Relaxed structures: Fm-3m Mg2Ge(111) on Pna21 ZnGeN2(010)

5 cells of Mg2Ge(111) on 3 of ZnGeN2(010), with [1-21] along [101]; the film is strained by +1.6% and −4.5% in the plane and +1.0% along its normal. The learned potential PET-MAD placed the film on the substrate, for up to three pairs of terminations. DFT then relaxed up to 6 Å on each side of the interface, with the rest of the substrate held and the rest of the film rigid, and the same atoms of each slab alone.

The interface (71 Ge, 70 Mg, 72 N and 36 Zn atoms), relaxed in r2SCAN+rVV10:
249
Lattice="5.1819 5.4392 0 -10.3639 5.4392 0 0 0 57.6" pbc="T T F"
N -2.019 2.27 7.038
N -7.201 7.709 7.038
N -2.019 7.709 7.038
Zn -0.15 2.155 7.344
N -9.614 5.844 7.321
N -4.432 5.844 7.321
N 0.75 5.844 7.321
Zn -5.332 7.594 7.344
Zn -0.15 7.594 7.344
Ge -7.866 6.152 7.484
Ge -2.684 6.152 7.484
Ge 2.498 6.152 7.484
Zn -2.603 3.211 8.734
Zn 2.579 3.211 8.734
N -7.032 5.062 8.692
N -1.85 5.062 8.692
N 3.332 5.062 8.692
Zn -2.603 8.65 8.734
Ge -5.17 5.018 8.789
Ge 0.012 5.018 8.789
Ge -5.17 10.457 8.789
N -4.629 3.254 8.895
N 0.553 3.254 8.895
N -4.629 8.693 8.895
N -9.811 5.97 10.314
N -4.629 5.97 10.314
N 0.553 5.97 10.314
Ge -0.008 2.307 10.413
Ge -5.19 7.746 10.413
Ge -0.008 7.746 10.413
N -1.869 2.367 10.492
Zn -7.775 5.901 10.453
Zn -2.593 5.901 10.453
Zn 2.589 5.901 10.453
N -7.051 7.806 10.492
N -1.868 7.806 10.492
N -4.451 3.08 11.918
N 0.731 3.08 11.918
N -4.451 8.519 11.918
Ge -2.591 3.138 12.013
Ge 2.591 3.138 12.013
Zn -5.178 4.986 12.005
Zn 0.004 4.986 12.005
Ge -2.591 8.577 12.013
Zn -5.178 10.426 12.005
N -7.212 4.909 12.109
N -2.03 4.909 12.109
N 3.152 4.909 12.109
N -2.03 2.189 13.518
N -7.212 7.628 13.518
N -2.03 7.628 13.518
Zn 0.004 2.267 13.622
Ge -7.773 5.858 13.614
Ge -2.591 5.857 13.614
Ge 2.591 5.857 13.614
Zn -5.178 7.706 13.622
Zn 0.004 7.706 13.622
N -9.633 5.799 13.71
N -4.451 5.799 13.71
N 0.73 5.799 13.71
N -7.042 5.079 15.128
N -1.86 5.079 15.128
N 3.321 5.079 15.128
Zn -2.587 3.172 15.215
Zn 2.595 3.172 15.215
Ge -5.182 5.021 15.223
Ge 0 5.021 15.223
Zn -2.587 8.612 15.215
Ge -5.182 10.46 15.223
N -4.621 3.25 15.319
N 0.561 3.25 15.319
N -4.621 8.689 15.319
N -9.803 5.97 16.728
N -4.621 5.97 16.728
N 0.561 5.97 16.728
Ge 0 2.301 16.824
Zn -7.769 5.892 16.832
Zn -2.587 5.892 16.832
Zn 2.595 5.892 16.832
Ge -5.182 7.741 16.824
Ge 0 7.741 16.824
N -1.86 2.36 16.919
N -7.042 7.799 16.919
N -1.86 7.799 16.919
N -4.451 3.08 18.337
N 0.731 3.08 18.337
N -4.451 8.519 18.337
Ge -2.591 3.138 18.433
Ge 2.591 3.138 18.433
Zn -5.178 4.986 18.425
Zn 0.004 4.986 18.425
Ge -2.591 8.577 18.433
Zn -5.178 10.426 18.425
N -7.212 4.909 18.529
N -2.03 4.909 18.529
N 3.152 4.909 18.529
N -2.03 2.189 19.938
N -7.212 7.628 19.938
N -2.03 7.628 19.938
Zn 0 2.266 20.035
Ge -7.779 5.856 20.026
Ge -2.582 5.858 20.025
Ge 2.593 5.859 20.041
Zn -5.176 7.704 20.035
Zn 0.004 7.701 20.036
N -9.639 5.804 20.129
N -4.442 5.801 20.119
N 0.735 5.799 20.139
N -7.037 5.06 21.509
N -1.842 5.071 21.524
Zn 2.585 3.185 21.592
Ge -5.184 5.014 21.614
N 3.308 5.096 21.569
Zn -2.592 8.615 21.646
Ge -5.196 10.456 21.638
N -4.6 3.248 21.724
Zn -2.574 3.177 21.666
N 0.547 3.247 21.742
Ge 0.013 5.025 21.657
N -4.629 8.687 21.718
N -9.814 5.986 23.133
N -4.617 5.961 23.124
Ge -0.034 2.297 23.243
Zn -7.796 5.86 23.209
Zn -2.58 5.942 23.178
N 0.597 5.968 23.178
Ge -5.154 7.738 23.25
Ge 0.032 7.741 23.235
N -7.036 7.723 23.268
N -1.814 7.801 23.333
Zn 2.626 5.933 23.359
N -1.876 2.399 23.47
Ge 2.54 3.259 24.571
N 0.722 3.116 24.721
Zn -5.351 4.912 24.678
N -4.388 8.493 24.712
N -4.446 3.086 24.764
N -7.264 4.921 24.84
Ge -2.57 8.609 24.846
Zn -5.068 10.375 24.812
Ge -2.608 3.399 24.921
N 3.3 4.826 24.903
N -2.081 5.144 24.893
Zn -0.074 5.061 24.884
Mg -3.203 6.129 26.386
Mg -0.136 2.845 26.62
Mg 0.571 7.494 26.592
Mg -7.645 5.449 26.707
Mg 3.635 4.311 26.856
Ge -5.824 7.093 27.48
Ge -1.822 8.138 27.458
Ge 0.321 0.478 27.628
Ge -2.703 3.619 27.616
Ge 1.204 4.945 27.607
Mg -5.2 4.556 28.364
Mg -1.132 5.593 28.523
Mg -4.177 8.872 28.463
Mg -2.14 1.223 28.565
Mg 2.053 2.333 28.551
Mg 1.257 4.836 30.339
Mg -5.92 6.977 30.275
Mg -1.823 8.076 30.327
Mg 0.296 0.439 30.35
Mg -2.803 3.654 30.385
Ge -5.238 4.436 31.191
Ge -2.135 1.165 31.31
Ge 2.01 2.292 31.275
Ge -1.144 5.554 31.285
Ge -4.21 8.798 31.28
Mg -0.416 3.016 32.203
Mg 3.729 4.104 32.203
Mg -7.671 5.192 32.203
Mg -3.526 6.279 32.203
Mg 0.62 7.367 32.203
Mg -2.14 1.172 34.033
Mg 2.006 2.26 34.033
Mg -5.249 4.436 34.033
Mg -1.103 5.524 34.033
Mg -4.212 8.787 34.033
Ge -0.414 3.001 34.969
Ge 3.732 4.089 34.969
Ge -7.669 5.177 34.969
Ge -3.523 6.265 34.969
Ge 0.623 7.352 34.969
Mg 0.275 0.478 35.902
Mg -2.835 3.741 35.902
Mg 1.311 4.829 35.902
Mg -5.944 7.005 35.902
Mg -1.798 8.092 35.902
Mg -0.412 2.986 37.732
Mg 3.733 4.073 37.732
Mg -7.667 5.161 37.732
Mg -3.521 6.249 37.732
Mg 0.624 7.337 37.732
Ge 0.277 0.463 38.667
Ge -2.832 3.726 38.667
Ge 1.313 4.814 38.667
Ge -5.941 6.99 38.667
Ge -1.796 8.078 38.667
Mg -2.144 1.203 39.601
Mg 2.002 2.291 39.601
Mg -5.253 4.466 39.601
Mg -1.107 5.554 39.601
Mg -4.216 8.818 39.601
Mg 0.279 0.447 41.431
Mg -2.83 3.711 41.431
Mg 1.315 4.798 41.431
Mg -5.94 6.974 41.431
Mg -1.794 8.062 41.431
Ge -2.141 1.188 42.366
Ge 2.004 2.276 42.366
Ge -5.25 4.452 42.366
Ge -1.105 5.539 42.366
Ge -4.214 8.803 42.366
Mg -0.416 3.016 43.299
Mg 3.729 4.104 43.299
Mg -7.671 5.192 43.299
Mg -3.526 6.279 43.299
Mg 0.62 7.367 43.299
Mg -2.14 1.172 45.13
Mg 2.006 2.26 45.13
Mg -5.249 4.436 45.13
Mg -1.103 5.524 45.13
Mg -4.212 8.787 45.13
Ge -0.414 3.005 46.047
Ge 3.732 4.092 46.047
Ge -7.669 5.18 46.047
Ge -3.523 6.268 46.047
Ge 0.622 7.356 46.047
Mg 0.276 0.481 47.004
Mg -2.833 3.744 47.004
Mg 1.312 4.832 47.004
Mg -5.943 7.008 47.004
Mg -1.797 8.096 47.004
Mg -0.408 2.975 48.798
Mg 3.737 4.063 48.798
Mg -7.663 5.151 48.798
Mg -3.518 6.239 48.798
Mg 0.628 7.327 48.798
Ge 0.282 0.44 49.812
Ge -2.828 3.703 49.812
Ge 1.318 4.791 49.812
Ge -5.937 6.967 49.812
Ge -1.791 8.055 49.812
Mg -2.138 1.18 50.554
Mg 2.007 2.268 50.554
Mg -5.247 4.444 50.554
Mg -1.102 5.532 50.554
Mg -4.211 8.795 50.554

The strained slab of Fm-3m Mg2Ge(111) alone (35 Ge and 70 Mg atoms), relaxed in r2SCAN+rVV10:
105
Lattice="5.1819 5.4392 0 -10.3639 5.4392 0 0 0 38.4" pbc="T T F"
Mg -0.408 3 7.328
Mg 3.738 4.088 7.328
Mg -7.663 5.175 7.328
Mg -3.517 6.263 7.328
Mg 0.628 7.351 7.328
Ge 0.283 0.476 8.052
Ge -2.827 3.739 8.052
Ge 1.319 4.827 8.052
Ge -5.936 7.003 8.052
Ge -1.79 8.091 8.052
Mg -2.133 1.2 9.058
Mg 2.012 2.287 9.058
Mg -5.243 4.463 9.058
Mg -1.097 5.551 9.058
Mg -4.206 8.815 9.058
Mg 0.288 0.434 10.86
Mg -2.821 3.698 10.86
Mg 1.325 4.786 10.86
Mg -5.93 6.961 10.86
Mg -1.785 8.049 10.86
Ge -2.131 1.177 11.81
Ge 2.015 2.265 11.81
Ge -5.24 4.44 11.81
Ge -1.094 5.528 11.81
Ge -4.204 8.792 11.81
Mg -0.405 3.009 12.738
Mg 3.74 4.097 12.738
Mg -7.66 5.184 12.738
Mg -3.514 6.272 12.738
Mg 0.631 7.36 12.738
Mg -2.128 1.165 14.569
Mg 2.017 2.253 14.569
Mg -5.237 4.429 14.569
Mg -1.092 5.517 14.569
Mg -4.201 8.78 14.569
Ge -0.403 2.994 15.504
Ge 3.743 4.082 15.504
Ge -7.657 5.17 15.504
Ge -3.512 6.258 15.504
Ge 0.634 7.345 15.504
Mg 0.286 0.47 16.437
Mg -2.823 3.734 16.437
Mg 1.322 4.822 16.437
Mg -5.933 6.997 16.437
Mg -1.787 8.085 16.437
Mg -0.401 2.978 18.267
Mg 3.745 4.066 18.267
Mg -7.656 5.154 18.267
Mg -3.51 6.242 18.267
Mg 0.635 7.33 18.267
Ge 0.288 0.456 19.203
Ge -2.821 3.719 19.203
Ge 1.325 4.807 19.203
Ge -5.93 6.983 19.203
Ge -1.785 8.071 19.203
Mg -2.133 1.196 20.136
Mg 2.013 2.283 20.136
Mg -5.242 4.459 20.136
Mg -1.096 5.547 20.136
Mg -4.205 8.811 20.136
Mg 0.29 0.44 21.966
Mg -2.819 3.704 21.966
Mg 1.326 4.791 21.966
Mg -5.928 6.967 21.966
Mg -1.783 8.055 21.966
Ge -2.13 1.181 22.901
Ge 2.015 2.269 22.901
Ge -5.239 4.444 22.901
Ge -1.094 5.532 22.901
Ge -4.203 8.796 22.901
Mg -0.405 3.009 23.835
Mg 3.74 4.097 23.835
Mg -7.66 5.184 23.835
Mg -3.514 6.272 23.835
Mg 0.631 7.36 23.835
Mg -2.128 1.165 25.665
Mg 2.017 2.253 25.665
Mg -5.237 4.429 25.665
Mg -1.092 5.517 25.665
Mg -4.201 8.78 25.665
Ge -0.403 2.997 26.582
Ge 3.743 4.085 26.582
Ge -7.658 5.173 26.582
Ge -3.512 6.261 26.582
Ge 0.633 7.349 26.582
Mg 0.287 0.474 27.539
Mg -2.822 3.737 27.539
Mg 1.323 4.825 27.539
Mg -5.931 7.001 27.539
Mg -1.786 8.089 27.539
Mg -0.397 2.968 29.333
Mg 3.748 4.056 29.333
Mg -7.652 5.144 29.333
Mg -3.506 6.232 29.333
Mg 0.639 7.32 29.333
Ge 0.293 0.433 30.347
Ge -2.816 3.696 30.347
Ge 1.329 4.784 30.347
Ge -5.926 6.96 30.347
Ge -1.78 8.048 30.347
Mg -2.127 1.173 31.089
Mg 2.019 2.261 31.089
Mg -5.236 4.436 31.089
Mg -1.091 5.524 31.089
Mg -4.2 8.788 31.089

The interface (71 Ge, 70 Mg, 72 N and 36 Zn atoms), relaxed in r2SCAN+rVV10:
249
Lattice="5.1819 5.4392 0 -10.3639 5.4392 0 0 0 57.6" pbc="T T F"
N -4.477 3.039 7.028
N 0.705 3.039 7.028
N -4.477 8.478 7.028
Zn -5.297 4.74 7.347
Zn -0.115 4.74 7.347
N -7.203 4.91 7.28
N -2.021 4.91 7.28
N 3.161 4.91 7.28
Zn -5.297 10.179 7.347
Ge -2.808 3.295 7.436
Ge 2.374 3.295 7.436
Ge -2.808 8.734 7.436
N -2.013 2.18 8.652
Zn -0.003 2.222 8.707
N -7.195 7.619 8.652
N -2.013 7.619 8.652
Zn -5.185 7.662 8.707
Zn -0.003 7.662 8.707
Ge -7.784 5.865 8.757
Ge -2.602 5.865 8.757
Ge 2.58 5.865 8.757
N -9.641 5.786 8.862
N -4.459 5.786 8.862
N 0.723 5.786 8.862
N -7.049 5.092 10.286
N -1.867 5.092 10.286
N 3.314 5.092 10.286
Zn -2.597 3.19 10.414
Zn 2.585 3.19 10.414
Ge -5.187 5.018 10.393
Ge -0.005 5.018 10.393
Zn -2.597 8.63 10.414
Ge -5.187 10.457 10.393
N -4.631 3.241 10.466
N 0.551 3.241 10.466
N -4.631 8.68 10.466
N -9.803 5.97 11.884
N -4.621 5.97 11.884
N 0.561 5.97 11.884
Ge 0 2.301 11.981
Zn -7.769 5.892 11.988
Zn -2.587 5.892 11.988
Zn 2.595 5.892 11.988
Ge -5.182 7.741 11.981
Ge 0 7.741 11.981
N -1.86 2.36 12.076
N -7.042 7.799 12.076
N -1.86 7.799 12.076
N -4.451 3.08 13.494
N 0.731 3.08 13.494
N -4.451 8.519 13.494
Ge -2.591 3.138 13.589
Ge 2.591 3.138 13.589
Zn -5.178 4.986 13.582
Zn 0.004 4.986 13.582
Ge -2.591 8.577 13.589
Zn -5.178 10.426 13.582
N -7.212 4.909 13.686
N -2.03 4.909 13.686
N 3.152 4.909 13.686
N -2.03 2.189 15.094
N -7.212 7.628 15.094
N -2.03 7.628 15.094
Zn 0.004 2.267 15.198
Ge -7.773 5.858 15.191
Ge -2.591 5.857 15.191
Ge 2.591 5.857 15.191
Zn -5.178 7.706 15.198
Zn 0.004 7.706 15.198
N -9.633 5.799 15.286
N -4.451 5.799 15.286
N 0.73 5.799 15.286
N -7.042 5.079 16.704
N -1.86 5.079 16.704
N 3.321 5.079 16.704
Zn -2.587 3.172 16.792
Zn 2.595 3.172 16.792
Ge -5.182 5.021 16.799
Ge 0 5.021 16.799
Zn -2.587 8.612 16.792
Ge -5.182 10.46 16.799
N -4.621 3.25 16.896
N 0.561 3.25 16.896
N -4.621 8.689 16.896
N -9.803 5.97 18.304
N -4.621 5.97 18.304
N 0.561 5.97 18.304
Ge 0 2.301 18.401
Zn -7.769 5.892 18.408
Zn -2.587 5.892 18.408
Zn 2.595 5.892 18.408
Ge -5.182 7.741 18.401
Ge 0 7.741 18.401
N -1.86 2.36 18.496
N -7.042 7.799 18.496
N -1.86 7.799 18.496
N -4.451 3.08 19.914
N 0.731 3.08 19.914
N -4.451 8.519 19.914
Ge -2.59 3.135 20.013
Ge 2.589 3.137 20.001
Zn -5.184 4.984 19.994
Zn 0.005 4.985 20.001
Ge -2.591 8.577 20.004
Zn -5.177 10.423 19.997
N -7.212 4.906 20.098
N -2.027 4.904 20.107
N 3.149 4.907 20.081
N -2.035 2.199 21.525
N -7.212 7.632 21.495
N -2.019 7.623 21.501
Zn 0.001 2.261 21.621
Ge -7.779 5.867 21.592
Ge -2.599 5.858 21.594
Ge 2.593 5.861 21.57
Zn -5.188 7.713 21.619
Zn 0.014 7.714 21.636
N -9.638 5.8 21.687
N -4.454 5.808 21.688
N 0.726 5.808 21.71
N 3.329 5.048 23.062
N -7.028 5.079 23.09
N -1.892 5.097 23.144
Zn 2.585 3.171 23.204
Ge -5.181 5.038 23.204
Ge -0.039 5.04 23.219
Zn -2.573 8.643 23.174
Ge -5.171 10.483 23.235
Zn -2.56 3.181 23.314
N 0.56 3.292 23.34
N -4.609 8.707 23.33
N -4.58 3.28 23.368
Zn 2.433 6.009 24.509
N -9.725 5.981 24.68
N -4.62 5.98 24.707
N 0.478 5.986 24.737
Zn -2.654 6.175 24.681
Ge -0.015 2.25 24.775
Zn -7.771 5.926 24.775
N -7.092 7.762 24.82
Ge -5.293 7.772 24.823
N -1.83 2.224 24.906
Ge -0.046 7.814 24.878
N -1.863 7.948 24.891
Mg -3.072 8.806 26.328
Mg -4.684 4.985 26.534
Mg -0.381 5.603 26.613
Mg -7.645 8.035 26.706
Mg -1.676 1.55 26.83
Ge -4.114 2.292 27.514
Ge 0.257 3.183 27.499
Ge -7.056 5.431 27.592
Ge -5.916 9.8 27.551
Ge -2.787 6.442 27.706
Mg 1.935 5.043 28.447
Mg -2.26 4.018 28.491
Mg -9.421 6.136 28.47
Mg -5.223 7.293 28.487
Mg -1.23 8.408 28.618
Mg -3.983 2.154 30.349
Mg 0.227 3.159 30.324
Mg -7.036 5.423 30.332
Mg -5.943 9.72 30.32
Mg -2.873 6.437 30.381
Ge 1.946 5.051 31.197
Ge -2.18 3.906 31.282
Ge -9.455 6.129 31.305
Ge -5.298 7.21 31.301
Ge -1.171 8.302 31.343
Mg -1.506 1.425 32.218
Mg -4.615 4.689 32.218
Mg -0.47 5.777 32.218
Mg -7.724 7.952 32.218
Mg -3.579 9.04 32.218
Mg -2.193 3.933 34.048
Mg 1.953 5.021 34.048
Mg -9.447 6.109 34.048
Mg -5.302 7.197 34.048
Mg -1.157 8.284 34.048
Ge -1.504 1.41 34.983
Ge -4.613 4.674 34.983
Ge -0.467 5.762 34.983
Ge -7.722 7.937 34.983
Ge -3.576 9.025 34.983
Mg -3.924 2.15 35.917
Mg 0.221 3.238 35.917
Mg -7.033 5.414 35.917
Mg -2.888 6.502 35.917
Mg -5.997 9.765 35.917
Mg -1.502 1.395 37.747
Mg -4.611 4.658 37.747
Mg -0.465 5.746 37.747
Mg -7.72 7.922 37.747
Mg -3.575 9.01 37.747
Ge -3.922 2.136 38.682
Ge 0.224 3.223 38.682
Ge -7.031 5.399 38.682
Ge -2.885 6.487 38.682
Ge -5.995 9.751 38.682
Mg -2.197 3.963 39.616
Mg 1.949 5.051 39.616
Mg -9.452 6.139 39.616
Mg -5.306 7.227 39.616
Mg -1.161 8.315 39.616
Mg -3.92 2.12 41.446
Mg 0.225 3.208 41.446
Mg -7.029 5.383 41.446
Mg -2.884 6.471 41.446
Mg -5.993 9.735 41.446
Ge -2.195 3.949 42.381
Ge 1.951 5.036 42.381
Ge -9.449 6.124 42.381
Ge -5.304 7.212 42.381
Ge -1.158 8.3 42.381
Mg -1.506 1.425 43.314
Mg -4.615 4.689 43.314
Mg -0.47 5.777 43.314
Mg -7.724 7.952 43.314
Mg -3.579 9.04 43.314
Mg -2.193 3.933 45.145
Mg 1.953 5.021 45.145
Mg -9.447 6.109 45.145
Mg -5.302 7.197 45.145
Mg -1.157 8.284 45.145
Ge -1.504 1.414 46.062
Ge -4.613 4.678 46.062
Ge -0.467 5.765 46.062
Ge -7.722 7.941 46.062
Ge -3.576 9.029 46.062
Mg -3.923 2.154 47.019
Mg 0.222 3.242 47.019
Mg -7.032 5.417 47.019
Mg -2.887 6.505 47.019
Mg -5.996 9.769 47.019
Mg -1.498 1.385 48.813
Mg -4.607 4.648 48.813
Mg -0.462 5.736 48.813
Mg -7.717 7.912 48.813
Mg -3.571 9 48.813
Ge -3.917 2.113 49.827
Ge 0.228 3.2 49.827
Ge -7.026 5.376 49.827
Ge -2.881 6.464 49.827
Ge -5.99 9.728 49.827
Mg -2.192 3.941 50.569
Mg 1.954 5.029 50.569
Mg -9.446 6.117 50.569
Mg -5.301 7.204 50.569
Mg -1.155 8.292 50.569
